Relaxed structures from a DFT study of Au on Al's site in InAl7N8 (Cm)

They can include metastable forms and reference structures, such as a clean host or a free molecule. Learned potentials proposed many of the starting structures, and made any amorphous part.

A periodic cell (Al27AuIn4N32, atomic moments summing to 1.5 μB), relaxed in r2SCAN:
64
Lattice="-5.0701 6.3149 5.4776 5.0701 6.3149 -5.4776 -5.1002 6.3149 -5.4806" pbc="T T T"
Al -0.004 11.01 -8.207
N -0.744 9.478 -7.44
Al -2.628 9.453 -7.304
Au -2.495 12.643 -7.324
Al -2.63 15.809 -7.306
N -0.322 12.627 -7.235
Al -0.045 6.315 -5.453
N 1.909 6.316 -5.462
N -3.176 9.48 -5.455
In 0.005 9.473 -5.488
N 2.109 9.501 -5.492
N -3.177 15.781 -5.455
Al -5.126 9.478 -5.442
Al -5.127 15.782 -5.443
N -3.006 12.627 -5.199
Al 2.533 7.912 -4.574
N -0.706 7.784 -4.505
Al -2.567 7.889 -4.549
N -5.758 8.004 -4.461
N -5.747 10.944 -4.468
Al -2.532 11.01 -4.462
Al -2.532 14.249 -4.466
N -5.746 14.316 -4.467
N -5.758 17.256 -4.461
N -0.655 11.146 -4.447
N 1.774 4.565 -2.866
N 1.771 8.073 -2.874
Al -0.091 4.737 -2.757
Al -0.091 7.896 -2.758
N -3.166 4.712 -2.733
Al -5.074 7.932 -2.729
N -3.166 7.919 -2.732
Al -5.108 11.032 -2.724
N -3.198 11.013 -2.676
Al -0.015 11.066 -2.708
Al -5.107 14.226 -2.723
N -3.197 14.247 -2.679
N -0.73 6.316 -1.974
N -5.816 9.465 -1.964
N -0.73 12.631 -1.961
Al -2.504 3.167 -1.823
N -0.596 3.151 -1.808
Al -2.629 6.315 -1.821
Al -2.505 9.464 -1.82
N -0.598 9.481 -1.808
Al -7.587 12.631 -1.823
N -5.67 12.629 -1.824
Al -2.618 12.63 -1.833
In 0.017 6.315 -0.024
N -2.964 9.447 -0.009
In -5.068 9.471 -0.012
N -8.076 12.63 -0.005
In -0.008 12.63 -0.008
Al -5.055 6.314 0.108
N -3.118 6.315 0.053
Al -2.536 11.037 0.907
Al -7.636 11.056 0.929
Al -2.52 4.738 0.964
N -5.725 7.797 1.03
Al -2.52 7.893 0.963
N -5.774 11.161 0.973
N -3.173 4.773 2.768
Al -5.085 7.88 2.769
N -3.173 7.861 2.768

A periodic cell (Al27AuIn4N32, charge +2), relaxed in r2SCAN:
64
Lattice="-5.0701 6.3149 5.4776 5.0701 6.3149 -5.4776 -5.1002 6.3149 -5.4806" pbc="T T T"
Al -0.008 10.988 -8.237
N -0.741 9.478 -7.451
Al -2.61 9.438 -7.294
Au -2.535 12.627 -7.27
Al -2.61 15.821 -7.294
N -0.443 12.631 -7.222
Al -0.046 6.315 -5.472
Al -5.119 9.479 -5.455
N -3.172 9.483 -5.463
In 0.005 9.472 -5.501
N 2.113 9.49 -5.491
Al -5.118 15.782 -5.455
N -3.172 15.777 -5.463
N -2.961 12.63 -5.244
Al -2.566 7.884 -4.559
Al 2.554 7.892 -4.622
N -0.696 7.784 -4.509
N -5.753 8 -4.481
N -5.738 10.945 -4.479
Al -2.511 10.978 -4.456
N -0.65 11.141 -4.457
N -5.737 14.315 -4.479
Al -2.512 14.282 -4.456
N -5.753 17.26 -4.481
N 1.811 4.648 -2.866
N 1.812 7.982 -2.865
Al -0.107 4.743 -2.771
Al -0.106 7.887 -2.77
Al -5.078 7.958 -2.759
N -3.179 4.727 -2.732
N -3.18 7.904 -2.732
Al -5.102 11.038 -2.729
N -3.19 11.014 -2.694
Al -0.014 11.066 -2.716
Al -5.102 14.222 -2.729
N -3.19 14.246 -2.694
N -0.709 6.315 -1.97
N -5.811 9.467 -1.973
N -0.723 12.63 -1.974
Al -2.503 3.169 -1.831
N -0.58 3.164 -1.824
Al -2.607 6.315 -1.826
Al -2.502 9.462 -1.831
N -0.58 9.467 -1.824
Al -7.575 12.63 -1.833
N -5.667 12.63 -1.839
Al -2.609 12.63 -1.846
N -3.125 6.315 0.03
In 0.008 6.315 -0.013
In -5.064 9.474 -0.023
N -2.957 9.455 -0.015
N -8.062 12.631 -0.019
N -3.163 12.63 -0.004
Al -5.047 6.315 0.134
Al -2.52 4.736 0.948
Al -2.52 7.895 0.948
Al -7.637 11.062 0.918
Al -2.517 11.053 0.854
N -5.72 7.804 1.02
N -5.767 11.162 0.969
N -3.17 4.757 2.749
N -3.17 7.873 2.749
Al -5.084 7.879 2.761
In -5.059 6.315 5.45

A periodic cell (Al27AuIn4N32, charge -2), relaxed in r2SCAN:
64
Lattice="-5.0701 6.3149 5.4776 5.0701 6.3149 -5.4776 -5.1002 6.3149 -5.4806" pbc="T T T"
Al -0.002 11.03 -8.19
Au -2.348 12.622 -7.51
N -0.728 9.47 -7.437
Al -2.626 9.47 -7.316
Al -2.626 15.79 -7.316
N -0.117 12.632 -7.242
N -3.004 6.315 -5.473
N 1.917 6.316 -5.459
In 5.057 6.316 -5.466
N -3.167 9.478 -5.456
In 0.021 9.478 -5.481
N 2.122 9.503 -5.491
N -3.169 15.782 -5.457
Al -0.029 6.315 -5.447
Al -5.115 9.484 -5.442
Al -5.116 15.778 -5.442
N -3.029 12.631 -5.198
N -0.7 7.783 -4.511
Al -2.558 7.9 -4.547
Al 2.535 7.91 -4.512
N -5.741 8.019 -4.461
N -5.74 10.944 -4.465
Al -2.541 11.048 -4.49
Al -2.54 14.215 -4.49
N -5.74 14.317 -4.465
N -5.742 17.243 -4.46
N -0.648 11.151 -4.441
N 1.731 4.463 -2.884
N 1.734 8.165 -2.881
N -3.144 4.676 -2.75
Al -0.075 4.735 -2.75
Al -5.071 7.917 -2.714
Al -0.073 7.895 -2.75
N -3.143 7.957 -2.75
Al -5.091 11.035 -2.727
N -3.186 11.017 -2.671
Al 0.002 11.063 -2.704
Al -5.091 14.227 -2.727
N -3.186 14.243 -2.672
N -0.775 6.315 -1.985
N -5.797 9.476 -1.96
N -0.717 12.63 -1.953
N -0.601 3.137 -1.795
Al -2.495 3.159 -1.822
Al -2.712 6.316 -1.822
Al -2.494 9.473 -1.821
N -0.6 9.494 -1.796
Al -7.579 12.63 -1.815
N -5.658 12.631 -1.819
Al -2.609 12.63 -1.828
In 0.047 6.315 -0.059
N -2.949 9.443 -0.013
In -5.051 9.469 -0.003
Al -5.053 6.316 0.086
N -3.098 6.316 0.09
Al -7.627 11.044 0.931
Al -2.508 4.738 0.977
N -5.718 7.795 1.037
Al -2.508 7.894 0.977
Al -2.535 11.037 0.965
N -5.77 11.163 0.966
N -3.158 4.788 2.787
N -3.158 7.842 2.787
Al -5.069 7.882 2.774

A periodic cell (Al27AuIn4N32, charge -1, atomic moments summing to 0.8 μB), relaxed in r2SCAN:
64
Lattice="-5.0701 6.3149 5.4776 5.0701 6.3149 -5.4776 -5.1002 6.3149 -5.4806" pbc="T T T"
Al -0.016 11.017 -8.195
N -0.741 9.47 -7.439
Al -2.636 9.458 -7.32
Au -2.485 12.646 -7.33
Al -2.636 15.804 -7.32
N -0.293 12.629 -7.237
N -3.011 6.315 -5.479
N 1.91 6.315 -5.458
In 5.052 6.315 -5.476
N -3.179 9.473 -5.455
In 0.009 9.471 -5.487
N 2.11 9.509 -5.501
N -3.18 15.787 -5.455
Al -0.041 6.315 -5.448
Al -5.13 9.478 -5.442
Al -5.13 15.783 -5.442
N -3.013 12.629 -5.178
N -0.709 7.783 -4.506
Al -2.569 7.89 -4.547
Al 2.522 7.923 -4.546
N -5.76 8.008 -4.457
N -5.747 10.947 -4.468
Al -2.534 11.012 -4.476
Al -2.534 14.246 -4.477
N -5.747 14.312 -4.469
N -5.761 17.253 -4.457
N -0.653 11.146 -4.447
N 1.76 4.487 -2.885
N 1.756 8.15 -2.89
Al -0.06 4.724 -2.759
Al -0.064 7.907 -2.76
N -3.169 4.708 -2.737
Al -5.087 7.927 -2.717
N -3.169 7.923 -2.736
Al -5.105 11.034 -2.725
N -3.196 11.014 -2.679
Al -0.007 11.065 -2.708
Al -5.105 14.226 -2.725
N -3.196 14.246 -2.68
N -0.731 6.315 -1.986
N -5.811 9.475 -1.961
N -0.729 12.63 -1.959
N -0.605 3.142 -1.803
Al -2.505 3.168 -1.827
Al -2.634 6.315 -1.825
Al -2.505 9.463 -1.825
N -0.606 9.489 -1.802
Al -7.587 12.63 -1.821
N -5.666 12.63 -1.821
Al -2.618 12.63 -1.831
In 0.028 6.314 -0.04
N -2.96 9.438 -0.022
In -5.062 9.474 -0.008
Al -5.06 6.315 0.096
N -3.116 6.315 0.055
Al -2.549 11.023 0.935
Al -7.638 11.055 0.931
Al -2.523 4.739 0.968
N -5.723 7.798 1.03
Al -2.523 7.892 0.969
N -5.778 11.162 0.973
N -3.168 4.79 2.776
N -3.168 7.841 2.776
Al -5.077 7.88 2.77

A periodic cell (Al27AuIn4N32, charge +1, atomic moments summing to 0.8 μB), relaxed in r2SCAN:
64
Lattice="-5.0701 6.3149 5.4776 5.0701 6.3149 -5.4776 -5.1002 6.3149 -5.4806" pbc="T T T"
Al -0.008 10.988 -8.223
N -0.744 9.473 -7.441
Al -2.62 9.428 -7.296
Au -2.513 12.642 -7.279
Al -2.622 15.834 -7.298
N -0.414 12.629 -7.248
Al -0.044 6.315 -5.454
N 1.91 6.315 -5.458
N -3.177 9.476 -5.453
In 0.004 9.472 -5.492
N 2.108 9.497 -5.488
N -3.177 15.784 -5.454
Al -5.127 9.478 -5.446
Al -5.127 15.782 -5.446
N -3.002 12.628 -5.205
Al 2.542 7.908 -4.587
N -0.695 7.785 -4.496
Al -2.563 7.885 -4.547
N -5.756 8.002 -4.469
N -5.748 10.944 -4.469
Al -2.529 10.987 -4.455
N -0.66 11.145 -4.452
N -5.748 14.316 -4.469
Al -2.529 14.272 -4.455
N -5.756 17.258 -4.468
N 1.803 4.574 -2.851
N 1.801 8.06 -2.856
Al -0.087 4.733 -2.754
Al -0.088 7.899 -2.756
N -3.175 4.722 -2.726
N -3.175 7.909 -2.725
Al -5.078 7.957 -2.745
Al -5.109 11.039 -2.722
N -3.198 11.015 -2.682
Al -0.017 11.069 -2.71
Al -5.109 14.221 -2.722
N -3.198 14.245 -2.682
N -0.708 6.316 -1.97
N -5.814 9.472 -1.963
N -0.731 12.63 -1.964
Al -2.506 3.166 -1.821
N -0.59 3.155 -1.813
Al -2.608 6.315 -1.823
Al -2.506 9.465 -1.82
N -0.591 9.476 -1.813
Al -7.584 12.631 -1.826
N -5.669 12.63 -1.822
Al -2.616 12.63 -1.83
N -3.138 6.316 0.034
In -0.005 6.315 -0.008
N -2.962 9.449 -0.009
In -5.067 9.473 -0.014
N -8.065 12.63 -0.006
Al -5.066 6.315 0.118
Al -2.528 11.038 0.893
Al -7.633 11.06 0.93
Al -2.528 4.739 0.957
N -5.73 7.8 1.025
Al -2.528 7.892 0.958
N -5.765 11.16 0.983
N -3.176 4.775 2.759
Al -5.087 7.877 2.767
N -3.176 7.857 2.76
In -5.067 6.315 5.462

A periodic cell (Al27AuIn4N32, charge +1, atomic moments summing to 2.3 μB), relaxed in r2SCAN:
64
Lattice="-5.0701 6.3149 5.4776 5.0701 6.3149 -5.4776 -5.1002 6.3149 -5.4806" pbc="T T T"
Al 0.01 10.991 -8.223
N -0.739 9.476 -7.439
Al -2.615 9.414 -7.286
Au -2.499 12.63 -7.35
N -0.347 12.63 -7.273
Al -2.616 15.847 -7.286
N -2.989 6.316 -5.478
N -3.175 9.471 -5.452
In 0 9.477 -5.487
N 2.103 9.495 -5.485
N -3.175 15.79 -5.452
Al -0.042 6.315 -5.448
N 1.912 6.316 -5.448
Al -5.127 9.474 -5.444
Al -5.128 15.787 -5.444
N -3.048 12.63 -5.266
Al 2.546 7.912 -4.583
N -0.685 7.788 -4.489
Al -2.555 7.887 -4.541
N -5.756 8.001 -4.464
N -5.755 10.933 -4.462
Al -2.539 10.998 -4.477
N -0.67 11.156 -4.459
N -5.755 14.327 -4.461
Al -2.539 14.262 -4.477
N -5.756 17.26 -4.464
N 1.799 4.562 -2.828
N 1.799 8.069 -2.828
N -3.161 4.712 -2.727
Al -0.1 4.73 -2.738
N -3.161 7.92 -2.727
Al -0.1 7.902 -2.738
Al -5.06 7.954 -2.746
Al -5.109 11.039 -2.72
N -3.198 11.027 -2.692
Al -0.024 11.073 -2.713
Al -5.109 14.222 -2.72
N -3.198 14.234 -2.692
N -0.716 6.316 -1.969
N -5.81 9.47 -1.961
N -0.731 12.63 -1.958
N -0.597 3.146 -1.808
Al -2.506 3.158 -1.823
Al -2.616 6.316 -1.827
Al -2.506 9.473 -1.823
N -0.597 9.485 -1.808
Al -7.585 12.63 -1.824
N -5.67 12.63 -1.819
Al -2.614 12.631 -1.827
N -3.127 6.316 0.04
In -0.044 6.316 -0.001
In -5.071 9.468 -0.01
N -2.967 9.451 -0.007
Al -5.057 6.315 0.103
Al -2.525 11.034 0.895
Al -7.625 11.059 0.936
Al -2.529 4.735 0.963
N -5.74 7.789 1.019
Al -2.529 7.897 0.963
N -5.755 11.158 0.988
N -3.181 4.774 2.763
Al -5.095 7.873 2.765
N -3.181 7.857 2.763
In -5.063 6.316 5.465

A periodic cell (Al27AuIn4N32), relaxed in r2SCAN:
64
Lattice="-5.0701 6.3149 5.4776 5.0701 6.3149 -5.4776 -5.1002 6.3149 -5.4806" pbc="T T T"
Al -0.034 11.044 -8.194
N -0.75 9.474 -7.428
Al -2.653 9.497 -7.336
Al -2.518 12.632 -7.294
N -0.602 12.629 -7.285
Al -2.631 15.804 -7.298
N -3.353 9.698 -5.585
In -5.052 6.344 -5.486
N 1.942 6.307 -5.47
In -0.04 9.42 -5.464
N 2.08 9.458 -5.48
In -5.093 12.616 -5.452
N -2.988 12.659 -5.469
Al -0.049 12.611 -5.436
Al -5.117 15.797 -5.428
N -3.175 15.779 -5.447
Au -2.504 7.955 -4.553
Al 2.528 7.882 -4.519
N -5.759 8.01 -4.457
N -5.814 10.95 -4.451
Al -2.579 11.075 -4.524
N -0.695 11.127 -4.469
Al -2.548 14.216 -4.521
N -5.759 14.325 -4.465
N -5.731 17.28 -4.465
N -0.448 7.633 -4.397
N -3.19 4.74 -2.721
Al -0.02 4.755 -2.722
N 1.896 4.787 -2.734
Al -5.127 7.931 -2.698
N 1.921 7.882 -2.694
Al -5.108 11.027 -2.734
N -3.192 11.045 -2.712
Al -0.028 11.065 -2.723
Al -5.105 14.231 -2.727
N -3.196 14.235 -2.721
Al 0.022 7.852 -2.631
N -3.239 7.97 -2.452
N -0.716 12.63 -1.958
N -0.723 6.299 -1.922
N -5.824 9.493 -1.947
Al -7.566 12.617 -1.933
Al -2.529 3.162 -1.839
N -0.626 3.155 -1.84
Al -2.605 6.318 -1.791
Al -2.487 9.52 -1.774
N -0.57 9.473 -1.801
N -5.649 12.628 -1.841
Al -2.602 12.642 -1.837
N -8.02 12.457 -0.17
Al -0.108 3.191 0.015
In -5.049 9.432 -0.012
N -2.946 9.506 0.049
Al -5.058 12.53 -0.004
N -3.175 6.308 0.051
Al -2.574 4.725 0.946
Al -2.536 7.904 0.947
N -5.745 7.765 1.012
Al -7.587 11.019 0.956
N -5.723 11.114 1.008
Al -2.511 11.075 0.962
N -3.197 4.738 2.735
N -3.181 7.887 2.75
Al -5.099 7.877 2.751

A periodic cell (Al27AuIn4N32, atomic moments summing to 1.5 μB), relaxed in r2SCAN:
64
Lattice="-5.0701 6.3149 5.4776 5.0701 6.3149 -5.4776 -5.1002 6.3149 -5.4806" pbc="T T T"
Al -0.038 11.038 -8.201
N -0.746 9.472 -7.437
Al -2.636 9.497 -7.334
Al -2.524 12.629 -7.29
N -0.614 12.619 -7.284
Al -2.637 15.797 -7.292
N -3.308 9.728 -5.553
In -5.062 6.328 -5.477
In -0.005 9.481 -5.491
N 2.108 9.47 -5.48
In -5.095 12.628 -5.478
N -2.989 12.665 -5.466
Al -0.046 12.626 -5.436
Al -5.123 15.785 -5.432
N -3.182 15.755 -5.443
Au -2.541 7.952 -4.564
N -0.412 7.711 -4.478
Al 2.518 7.883 -4.525
N -5.764 8.01 -4.465
N -5.797 10.963 -4.455
Al -2.561 11.105 -4.509
N -0.684 11.153 -4.463
Al -2.549 14.212 -4.517
N -5.761 14.318 -4.461
N -5.742 17.265 -4.466
N -3.192 4.722 -2.712
Al -0.02 4.758 -2.729
N 1.892 4.78 -2.727
Al -5.163 7.924 -2.698
Al 0.016 7.868 -2.682
N 1.919 7.877 -2.697
Al -5.108 11.031 -2.732
N -3.192 11.044 -2.706
Al -0.024 11.066 -2.721
Al -5.104 14.225 -2.723
N -3.191 14.23 -2.711
N -3.293 7.95 -2.468
N -0.731 6.316 -1.955
N -0.712 12.629 -1.954
N -5.833 9.496 -1.948
Al -7.568 12.601 -1.89
Al -2.513 3.157 -1.831
N -0.603 3.16 -1.831
Al -2.616 6.305 -1.802
Al -2.498 9.508 -1.788
N -0.58 9.467 -1.813
N -5.654 12.624 -1.836
Al -2.596 12.637 -1.827
N -8.045 12.397 -0.122
Al -0.098 3.193 0.03
N -3.17 6.312 0.048
In -5.055 9.444 -0.014
N -2.951 9.488 0.043
Al -5.058 12.551 -0.006
N -3.123 12.611 0.011
Al -2.559 4.731 0.953
N -5.741 7.777 1.018
Al -2.536 7.897 0.961
Al -7.595 10.982 0.965
N -5.725 11.126 1.007
Al -2.516 11.063 0.961
N -3.194 4.733 2.739
Al -5.091 7.876 2.759
N -3.174 7.877 2.775

A periodic cell (Al27AuIn4N32, charge +2, atomic moments summing to 1.5 μB), relaxed in r2SCAN:
64
Lattice="-5.0701 6.3149 5.4776 5.0701 6.3149 -5.4776 -5.1002 6.3149 -5.4806" pbc="T T T"
Al -0.036 11.037 -8.197
Al -2.621 9.496 -7.381
N -0.74 9.468 -7.431
Al -2.521 12.629 -7.3
N -0.6 12.624 -7.288
Al -2.628 15.797 -7.298
N -3.28 9.665 -5.556
N 1.924 6.318 -5.458
In 0.019 9.492 -5.503
N 2.115 9.465 -5.467
In -5.097 12.631 -5.462
N -2.99 12.652 -5.477
N -3.179 15.781 -5.453
Al -0.043 12.627 -5.435
Al -5.125 15.788 -5.429
Au -2.566 7.924 -4.567
Al 2.542 7.885 -4.518
N -5.73 8.002 -4.465
N -5.785 10.951 -4.457
Al -2.541 11.122 -4.494
N -0.672 11.14 -4.465
Al -2.547 14.214 -4.515
N -5.761 14.323 -4.463
N -5.753 17.262 -4.461
N -0.544 7.714 -4.445
N -3.191 4.722 -2.708
Al -0.017 4.757 -2.725
N 1.893 4.78 -2.728
Al -5.169 7.913 -2.693
N 1.904 7.88 -2.712
Al -5.106 11.028 -2.729
N -3.189 11.041 -2.712
Al -0.018 11.068 -2.72
Al -5.097 14.227 -2.732
N -3.191 14.232 -2.717
Al 0.01 7.871 -2.633
N -3.233 7.933 -2.511
N -5.816 9.483 -1.952
N -0.719 12.63 -1.964
N -0.722 6.309 -1.944
Al -7.557 12.626 -1.926
Al -2.513 3.149 -1.835
N -0.6 3.161 -1.828
Al -2.591 6.265 -1.77
Al -2.476 9.542 -1.773
N -0.576 9.476 -1.808
N -5.657 12.629 -1.832
Al -2.61 12.646 -1.834
N -8.056 12.469 -0.103
Al -0.123 3.188 0.016
In -5.074 9.445 -0.003
N -2.966 9.482 0.029
Al -5.066 12.539 -0.019
In -0.022 12.618 -0.016
N -3.168 6.312 0.05
Al -2.552 4.738 0.962
N -5.747 7.772 1.016
Al -2.534 7.898 0.953
Al -7.588 10.977 0.994
N -5.731 11.14 1.009
Al -2.536 11.061 0.957
N -3.183 4.747 2.761
Al -5.096 7.879 2.752
N -3.177 7.883 2.765

A periodic cell (Al27AuIn4N32, charge -2), relaxed in r2SCAN:
64
Lattice="-5.0701 6.3149 5.4776 5.0701 6.3149 -5.4776 -5.1002 6.3149 -5.4806" pbc="T T T"
Al -0.026 11.039 -8.205
N -0.742 9.473 -7.463
Al -2.643 9.5 -7.34
Al -2.513 12.615 -7.277
N -0.616 12.595 -7.277
Al -2.62 15.795 -7.273
N -3.355 9.791 -5.657
In -5.029 6.37 -5.463
In -0.052 9.467 -5.491
N 2.103 9.483 -5.497
In -5.07 12.606 -5.472
Al -0.026 12.621 -5.44
N -2.97 12.657 -5.447
Al -5.107 15.792 -5.429
N -3.168 15.75 -5.426
N -0.159 7.713 -4.453
Al 2.428 7.876 -4.519
N -5.815 8.017 -4.454
Au -2.401 8.153 -4.492
Al -2.558 11.039 -4.53
N -0.672 11.168 -4.46
Al -2.535 14.208 -4.517
N -5.746 14.309 -4.468
N -5.723 17.271 -4.468
N -5.793 10.953 -4.448
N 1.897 4.788 -2.763
N -3.185 4.717 -2.713
Al -0.015 4.758 -2.739
Al -5.142 7.913 -2.7
Al 0.042 7.863 -2.678
Al -5.102 11.028 -2.729
N -3.19 11.033 -2.712
Al -0.011 11.06 -2.718
Al -5.101 14.218 -2.724
N -3.186 14.218 -2.713
N 1.957 7.871 -2.635
N -3.327 7.901 -2.374
N -0.7 12.629 -1.962
N -0.616 3.152 -1.855
N -0.72 6.307 -1.941
N -5.821 9.5 -1.941
Al -2.516 3.156 -1.833
Al -2.617 6.312 -1.798
Al -2.496 9.452 -1.828
N -0.561 9.465 -1.798
Al -7.584 12.605 -1.849
N -5.653 12.624 -1.836
Al -2.578 12.616 -1.838
N -8.067 12.415 -0.123
Al -0.085 3.178 0.023
In -5.022 9.453 -0.019
N -2.923 9.484 0.041
Al -5.049 12.567 0.004
N -3.092 12.573 -0.021
N -3.155 6.288 0.069
Al -7.608 11.032 0.945
Al -2.489 11.062 0.941
Al -2.554 4.712 0.956
N -5.725 7.781 1.005
Al -2.523 7.885 0.951
N -5.727 11.129 0.999
N -3.184 4.72 2.739
Al -5.084 7.873 2.75
N -3.171 7.876 2.754

A periodic cell (Al27AuIn4N32, charge -1, atomic moments summing to 0.8 μB), relaxed in r2SCAN:
64
Lattice="-5.0701 6.3149 5.4776 5.0701 6.3149 -5.4776 -5.1002 6.3149 -5.4806" pbc="T T T"
Al -0.036 11.042 -8.201
N -0.746 9.474 -7.444
Al -2.648 9.507 -7.339
Al -2.524 12.628 -7.29
N -0.619 12.611 -7.281
Al -2.634 15.796 -7.287
N -3.35 9.781 -5.632
In -5.046 6.352 -5.475
In -0.037 9.445 -5.479
N 2.093 9.467 -5.483
In -5.087 12.613 -5.464
N -2.985 12.674 -5.463
Al -0.043 12.617 -5.438
Al -5.122 15.792 -5.431
N -3.181 15.764 -5.438
Au -2.499 8.039 -4.586
Al 2.51 7.883 -4.521
N -5.772 8.017 -4.455
Al -2.575 11.08 -4.532
N -0.69 11.145 -4.466
Al -2.546 14.218 -4.518
N -5.761 14.317 -4.465
N -5.733 17.276 -4.47
N -0.364 7.683 -4.434
N -5.805 10.953 -4.447
N 1.892 4.791 -2.753
N -3.194 4.724 -2.71
Al -0.02 4.756 -2.728
Al -5.127 7.919 -2.691
Al 0.02 7.854 -2.663
N 1.927 7.878 -2.683
Al -5.11 11.026 -2.728
N -3.193 11.036 -2.713
Al -0.027 11.059 -2.721
Al -5.108 14.225 -2.725
N -3.195 14.226 -2.715
N -3.287 7.926 -2.407
N -0.713 12.627 -1.957
N -0.727 6.302 -1.933
N -5.83 9.493 -1.944
Al -7.578 12.61 -1.887
Al -2.524 3.158 -1.833
N -0.622 3.153 -1.844
Al -2.618 6.316 -1.791
Al -2.505 9.477 -1.794
N -0.578 9.466 -1.804
N -5.655 12.626 -1.836
Al -2.596 12.629 -1.836
N -8.049 12.408 -0.14
Al -0.087 3.194 0.019
In -5.042 9.442 -0.016
Al -5.06 12.553 0.004
N -3.117 12.611 -0.001
N -3.171 6.293 0.066
N -2.942 9.497 0.052
Al -2.566 4.719 0.957
N -5.739 7.774 1.012
Al -2.538 7.893 0.953
Al -7.599 11.012 0.962
N -5.728 11.122 1.006
Al -2.507 11.072 0.952
N -3.198 4.729 2.741
Al -5.095 7.874 2.754
N -3.18 7.882 2.759

A periodic cell (Al27AuIn4N32, charge +1, atomic moments summing to 0.8 μB), relaxed in r2SCAN:
64
Lattice="-5.0701 6.3149 5.4776 5.0701 6.3149 -5.4776 -5.1002 6.3149 -5.4806" pbc="T T T"
Al -0.036 11.043 -8.197
Al -2.627 9.489 -7.354
N -0.74 9.471 -7.433
Al -2.525 12.632 -7.294
N -0.606 12.629 -7.285
Al -2.638 15.799 -7.301
N 1.925 6.315 -5.457
In 0.004 9.476 -5.494
N 2.109 9.463 -5.476
N -3.286 9.673 -5.541
In -5.098 12.63 -5.469
N -2.991 12.653 -5.471
N -3.181 15.768 -5.451
Al -0.045 12.626 -5.435
Al -5.124 15.789 -5.43
N -0.525 7.7 -4.464
Au -2.573 7.882 -4.54
Al 2.539 7.884 -4.523
N -5.737 8.002 -4.46
N -5.79 10.953 -4.459
Al -2.554 11.106 -4.497
N -0.68 11.141 -4.465
Al -2.549 14.211 -4.518
N -5.761 14.323 -4.463
N -5.743 17.271 -4.464
N -3.189 4.732 -2.717
Al -0.019 4.759 -2.725
N 1.894 4.778 -2.718
Al -5.154 7.928 -2.687
Al -0.001 7.87 -2.653
N 1.898 7.878 -2.712
Al -5.104 11.028 -2.733
N -3.189 11.049 -2.704
Al -0.022 11.069 -2.721
Al -5.096 14.228 -2.73
N -3.188 14.237 -2.715
N -3.257 7.971 -2.469
N -0.716 12.632 -1.956
N -0.73 6.312 -1.946
N -5.831 9.494 -1.949
Al -7.558 12.609 -1.935
Al -2.511 3.16 -1.836
N -0.598 3.162 -1.825
Al -2.608 6.3 -1.785
Al -2.49 9.533 -1.768
N -0.578 9.477 -1.808
N -5.651 12.627 -1.845
Al -2.605 12.648 -1.828
N -8.023 12.425 -0.151
Al -0.104 3.187 0.027
In -5.059 9.439 -0.009
N -2.955 9.5 0.048
Al -5.072 12.541 -0.02
In -10.145 12.629 -0.015
N -3.17 6.313 0.051
Al -2.554 4.731 0.95
N -5.747 7.772 1.019
Al -2.535 7.905 0.953
Al -7.584 10.977 0.971
N -5.723 11.129 1.008
Al -2.525 11.07 0.967
N -3.191 4.738 2.737
Al -5.093 7.878 2.755
N -3.176 7.879 2.763

A periodic cell (Al27AuIn4N32, charge +1, atomic moments summing to 2.3 μB), relaxed in r2SCAN:
64
Lattice="-5.0701 6.3149 5.4776 5.0701 6.3149 -5.4776 -5.1002 6.3149 -5.4806" pbc="T T T"
Al -0.038 11.036 -8.202
Al -2.618 9.493 -7.374
N -0.738 9.468 -7.441
Al -2.523 12.626 -7.296
N -0.612 12.614 -7.283
Al -2.63 15.793 -7.294
N -3.27 9.692 -5.573
N 1.935 6.307 -5.463
In 0.024 9.504 -5.51
N 2.127 9.47 -5.475
In -5.093 12.632 -5.475
N -2.989 12.656 -5.472
Al -0.042 12.63 -5.435
Al -5.126 15.784 -5.431
N -3.18 15.773 -5.448
N -0.458 7.754 -4.471
Al 2.534 7.888 -4.522
N -5.74 8.006 -4.465
Au -2.574 7.973 -4.519
N -5.776 10.955 -4.459
Al -2.541 11.117 -4.503
N -0.673 11.151 -4.464
Al -2.548 14.213 -4.518
N -5.762 14.318 -4.463
N -5.757 17.255 -4.462
N -3.192 4.715 -2.707
Al -0.02 4.759 -2.729
N 1.889 4.776 -2.728
Al -5.175 7.906 -2.692
Al 0.019 7.876 -2.666
N 1.918 7.877 -2.704
Al -5.107 11.027 -2.728
N -3.189 11.031 -2.712
Al -0.018 11.065 -2.721
Al -5.101 14.222 -2.729
N -3.192 14.226 -2.716
N -3.269 7.914 -2.477
N -0.723 6.316 -1.955
N -0.722 12.628 -1.969
N -5.82 9.484 -1.95
Al -7.569 12.617 -1.896
Al -2.508 3.147 -1.835
N -0.598 3.159 -1.835
Al -2.598 6.268 -1.777
Al -2.487 9.517 -1.774
N -0.58 9.472 -1.81
N -5.661 12.626 -1.829
Al -2.607 12.637 -1.835
N -8.09 12.443 -0.099
Al -0.109 3.186 0.016
In -5.073 9.456 -0.003
N -2.967 9.48 0.036
Al -5.069 12.566 -0.006
In -0.023 12.622 -0.012
N -3.165 6.306 0.052
Al -2.544 4.732 0.962
N -5.744 7.779 1.014
Al -2.536 7.892 0.956
Al -7.6 10.989 0.983
N -5.736 11.15 1.008
Al -2.53 11.06 0.959
N -3.184 4.739 2.756
Al -5.093 7.875 2.752
N -3.175 7.878 2.768
